Relaxed surfaces of LaWB4 (Pbam)

Miller indices refer to the conventional cell with roughly a = 6.2 Å, b = 24.0 Å, c = 3.7 Å. A slab's termination, or an adsorbate's site, needn't be the most stable one. Unless it was free, the lattice is the bulk crystal's, which may come from another functional.

A (010) slab (32 B, 8 La and 8 W atoms), relaxed in r2SCAN:
48
Lattice="3.7483 0 0 0 6.1876 0 0 0 38.1292" pbc="T T F"
B 1.874 0.707 7.961
B 1.874 2.332 8.147
La 0 4.689 8.167
W 0 1.552 8.994
B 1.874 0.029 9.568
B 1.874 3.02 9.749
B 1.874 4.708 10.43
B 1.874 1.444 10.666
W 0 6.185 11.013
La 0 3.089 11.877
B 1.874 5.232 12.245
B 1.874 0.905 12.334
B 1.874 3.99 13.81
B 1.874 2.127 13.886
La 0 6.166 14.25
W 0 3.069 15.079
B 1.874 4.528 15.521
B 1.874 1.625 15.673
B 1.874 6.058 16.461
B 1.874 3.154 16.599
W 0 4.615 17.046
La 0 1.519 17.875
B 1.874 5.54 18.239
B 1.874 3.691 18.309
B 1.874 2.496 19.82
B 1.874 0.647 19.89
La 0 4.668 20.255
W 0 1.572 21.084
B 1.874 3.033 21.53
B 1.874 0.13 21.668
B 1.874 4.563 22.457
B 1.874 1.66 22.608
W 0 3.119 23.05
La 0 0.021 23.879
B 1.874 4.06 24.243
B 1.874 2.198 24.319
B 1.874 5.282 25.795
B 1.874 0.956 25.885
La 0 3.099 26.252
W 0 0.003 27.116
B 1.874 4.744 27.464
B 1.874 1.479 27.699
B 1.874 3.167 28.38
B 1.874 6.158 28.562
W 0 4.636 29.135
La 0 1.498 29.963
B 1.874 3.855 29.982
B 1.874 5.48 30.168

A (010) slab (32 B, 8 La and 8 W atoms), relaxed in r2SCAN:
48
Lattice="3.7483 0 0 0 6.1876 0 0 0 38.1292" pbc="T T F"
B 1.874 0.881 8.065
B 1.874 2.504 8.072
La 0 4.623 8.18
W 0 1.564 9.022
B 1.874 0.047 9.557
B 1.874 3.034 9.763
B 1.874 4.725 10.437
B 1.874 1.455 10.672
W 0 6.183 11.023
La 0 3.094 11.872
B 1.874 5.246 12.246
B 1.874 0.908 12.338
B 1.874 3.993 13.81
B 1.874 2.131 13.885
La 0 6.169 14.254
W 0 3.071 15.078
B 1.874 4.53 15.521
B 1.874 1.627 15.673
B 1.874 6.06 16.461
B 1.874 3.156 16.599
W 0 4.616 17.046
La 0 1.521 17.874
B 1.874 5.541 18.24
B 1.874 3.692 18.309
B 1.874 2.496 19.82
B 1.874 0.647 19.89
La 0 4.667 20.255
W 0 1.571 21.083
B 1.874 3.032 21.53
B 1.874 0.128 21.669
B 1.874 4.561 22.456
B 1.874 1.658 22.608
W 0 3.116 23.052
La 0 0.019 23.875
B 1.874 4.057 24.244
B 1.874 2.194 24.319
B 1.874 5.28 25.791
B 1.874 0.942 25.883
La 0 3.094 26.257
W 0 0.004 27.106
B 1.874 4.733 27.458
B 1.874 1.462 27.692
B 1.874 3.153 28.366
B 1.874 6.141 28.572
W 0 4.624 29.107
La 0 1.565 29.95
B 1.874 3.684 30.057
B 1.874 5.307 30.064

A (010) slab (32 B, 8 La and 8 W atoms), relaxed in r2SCAN:
48
Lattice="3.7483 0 0 0 6.1876 0 0 0 38.1519" pbc="T T F"
B 1.874 2.117 8.086
B 1.874 3.741 8.058
La 0 6.178 8.182
W 0 3.054 9.024
B 1.874 4.57 9.559
B 1.874 1.581 9.77
B 1.874 6.079 10.447
B 1.874 3.161 10.669
W 0 4.616 11.027
La 0 1.525 11.883
B 1.874 5.547 12.245
B 1.874 3.705 12.334
B 1.874 2.517 13.835
B 1.874 0.668 13.902
La 0 4.688 14.264
W 0 1.591 15.094
B 1.874 3.051 15.543
B 1.874 0.146 15.681
B 1.874 4.58 16.468
B 1.874 1.677 16.621
W 0 3.137 17.062
La 0 0.035 17.887
B 1.874 2.215 18.331
B 1.874 4.074 18.259
B 1.874 5.309 19.82
B 1.874 0.98 19.893
La 0 3.129 20.265
W 0 0.044 21.09
B 1.874 4.771 21.531
B 1.874 1.487 21.683
B 1.874 3.24 22.471
B 1.874 6.144 22.609
W 0 4.685 23.058
La 0 1.594 23.888
B 1.874 3.762 24.25
B 1.874 5.611 24.317
B 1.874 0.611 25.818
B 1.874 2.453 25.907
La 0 4.619 26.269
W 0 1.522 27.125
B 1.874 0.067 27.483
B 1.874 2.985 27.705
B 1.874 4.675 28.382
B 1.874 1.476 28.592
W 0 6.148 29.127
La 0 3.085 29.97
B 1.874 0.648 30.093
B 1.874 5.211 30.066

A (120) slab (64 B, 16 La and 16 W atoms), relaxed in r2SCAN:
96
Lattice="3.7483 0 0 0 27.0044 0 0 0 27.7621" pbc="T T F"
La 0 13.474 7.772
B 1.874 11.498 8.101
B 1.874 9.87 8.434
B 1.874 15.45 8.937
La 0 7.478 9.098
La 0 20.913 9.126
W 0 10.726 9.264
B 1.874 5.309 9.472
B 1.874 18.833 9.531
B 1.874 17.068 9.6
B 1.874 12.325 9.675
B 1.874 3.692 9.756
B 1.874 14.106 10.03
B 1.874 9.365 10.086
W 0 15.672 10.124
B 1.874 22.781 10.214
La 0 1.412 10.418
W 0 4.629 10.563
W 0 18.129 10.624
B 1.874 26.189 10.826
B 1.874 10.966 10.881
B 1.874 24.428 10.877
B 1.874 6.237 10.978
B 1.874 19.659 11.061
B 1.874 8.057 11.279
B 1.874 3.254 11.428
B 1.874 16.717 11.381
B 1.874 21.476 11.37
W 0 23.073 11.45
W 0 9.612 11.542
La 0 12.821 11.746
B 1.874 14.962 11.69
W 0 25.559 11.85
B 1.874 4.881 12.198
B 1.874 0.073 12.322
B 1.874 18.243 12.298
B 1.874 1.95 12.61
B 1.874 10.785 12.622
B 1.874 24.134 12.655
W 0 3.536 12.863
B 1.874 8.962 12.937
La 0 6.756 13.035
B 1.874 22.382 12.995
La 0 20.233 13.102
La 0 16.335 13.398
B 1.874 14.125 13.491
B 1.874 25.676 13.556
B 1.874 12.292 13.833
B 1.874 4.721 13.93
B 1.874 18.341 14.206
B 1.874 2.888 14.271
La 0 0.679 14.365
La 0 10.257 14.727
La 0 23.785 14.66
B 1.874 8.051 14.825
B 1.874 21.635 14.767
W 0 13.478 14.899
B 1.874 6.228 15.14
B 1.874 19.884 15.108
B 1.874 15.063 15.152
B 1.874 16.94 15.44
B 1.874 25.775 15.465
B 1.874 12.133 15.564
W 0 18.459 15.912
La 0 4.192 16.016
B 1.874 2.051 16.072
W 0 7.401 16.22
B 1.874 13.759 16.334
W 0 20.945 16.312
B 1.874 0.296 16.381
B 1.874 22.542 16.392
B 1.874 8.956 16.483
B 1.874 24.359 16.701
B 1.874 10.776 16.784
B 1.874 6.047 16.882
B 1.874 17.829 16.936
B 1.874 19.59 16.885
W 0 25.888 17.138
W 0 12.385 17.199
La 0 15.601 17.344
B 1.874 21.236 17.548
W 0 1.342 17.639
B 1.874 2.907 17.732
B 1.874 7.649 17.676
B 1.874 13.321 18.006
B 1.874 4.689 18.088
B 1.874 25.184 18.231
B 1.874 26.95 18.162
B 1.874 11.704 18.29
W 0 6.287 18.498
La 0 23.105 18.636
La 0 9.535 18.664
B 1.874 1.563 18.826
B 1.874 7.143 19.328
B 1.874 5.515 19.661
La 0 3.54 19.99

A (100) slab (64 B, 16 La and 16 W atoms), relaxed in r2SCAN:
96
Lattice="3.7483 0 0 0 24.0019 0 0 0 30.8476" pbc="T T F"
B 1.874 14.38 8.167
B 1.874 12.802 8.535
La 0 10.812 9.139
W 0 14.027 9.178
B 1.874 15.595 9.346
B 1.874 8.348 9.646
B 1.874 6.768 10.058
B 1.874 17.114 10.11
B 1.874 12.732 10.304
La 0 4.803 10.701
W 0 7.96 10.734
W 0 16.06 10.728
La 0 19.262 10.68
B 1.874 14.461 10.811
B 1.874 9.552 10.884
B 1.874 21.495 11.069
B 1.874 11.244 11.37
B 1.874 23.022 11.625
B 1.874 6.707 11.83
B 1.874 17.224 11.824
La 0 1.272 12.223
W 0 22.043 12.249
B 1.874 8.464 12.303
W 0 9.966 12.294
B 1.874 15.39 12.299
B 1.874 3.499 12.449
La 0 13.191 12.355
B 1.874 20.419 12.432
B 1.874 5.237 12.931
B 1.874 18.737 12.917
B 1.874 11.173 13.244
B 1.874 23.299 13.348
W 0 4.024 13.842
B 1.874 9.408 13.779
W 0 20.052 13.836
B 1.874 21.541 13.838
B 1.874 2.497 13.902
La 0 7.216 13.897
La 0 16.837 13.89
B 1.874 14.615 14.032
B 1.874 0.78 14.425
B 1.874 12.849 14.552
B 1.874 5.28 14.8
B 1.874 18.837 14.808
B 1.874 3.557 15.307
B 1.874 20.625 15.321
W 0 2.031 15.354
La 0 10.825 15.416
La 0 22.826 15.432
B 1.874 8.624 15.527
W 0 14.032 15.494
B 1.874 15.558 15.541
B 1.874 6.836 16.04
B 1.874 17.281 16.048
B 1.874 0.848 16.295
B 1.874 12.781 16.423
B 1.874 2.614 16.816
B 1.874 14.498 16.946
La 0 4.836 16.958
W 0 8.052 17.011
B 1.874 9.54 17.01
W 0 16.025 17.005
La 0 19.217 16.951
B 1.874 21.409 17.069
B 1.874 11.298 17.5
B 1.874 23.174 17.604
B 1.874 6.736 17.931
B 1.874 17.238 17.917
B 1.874 8.418 18.415
B 1.874 15.5 18.399
La 0 1.19 18.492
B 1.874 3.389 18.549
B 1.874 20.465 18.544
W 0 10.042 18.598
La 0 13.273 18.624
W 0 21.967 18.553
B 1.874 5.223 19.024
B 1.874 18.708 19.018
B 1.874 11.021 19.223
B 1.874 23.245 19.478
B 1.874 9.494 19.779
B 1.874 2.46 20.037
B 1.874 21.553 19.964
W 0 4.059 20.12
La 0 16.804 20.147
W 0 19.961 20.113
La 0 7.261 20.167
B 1.874 0.731 20.543
B 1.874 5.113 20.738
B 1.874 18.769 20.79
B 1.874 20.349 21.202
B 1.874 3.594 21.502
W 0 2.026 21.67
La 0 22.813 21.709
B 1.874 0.801 22.313
B 1.874 2.379 22.68
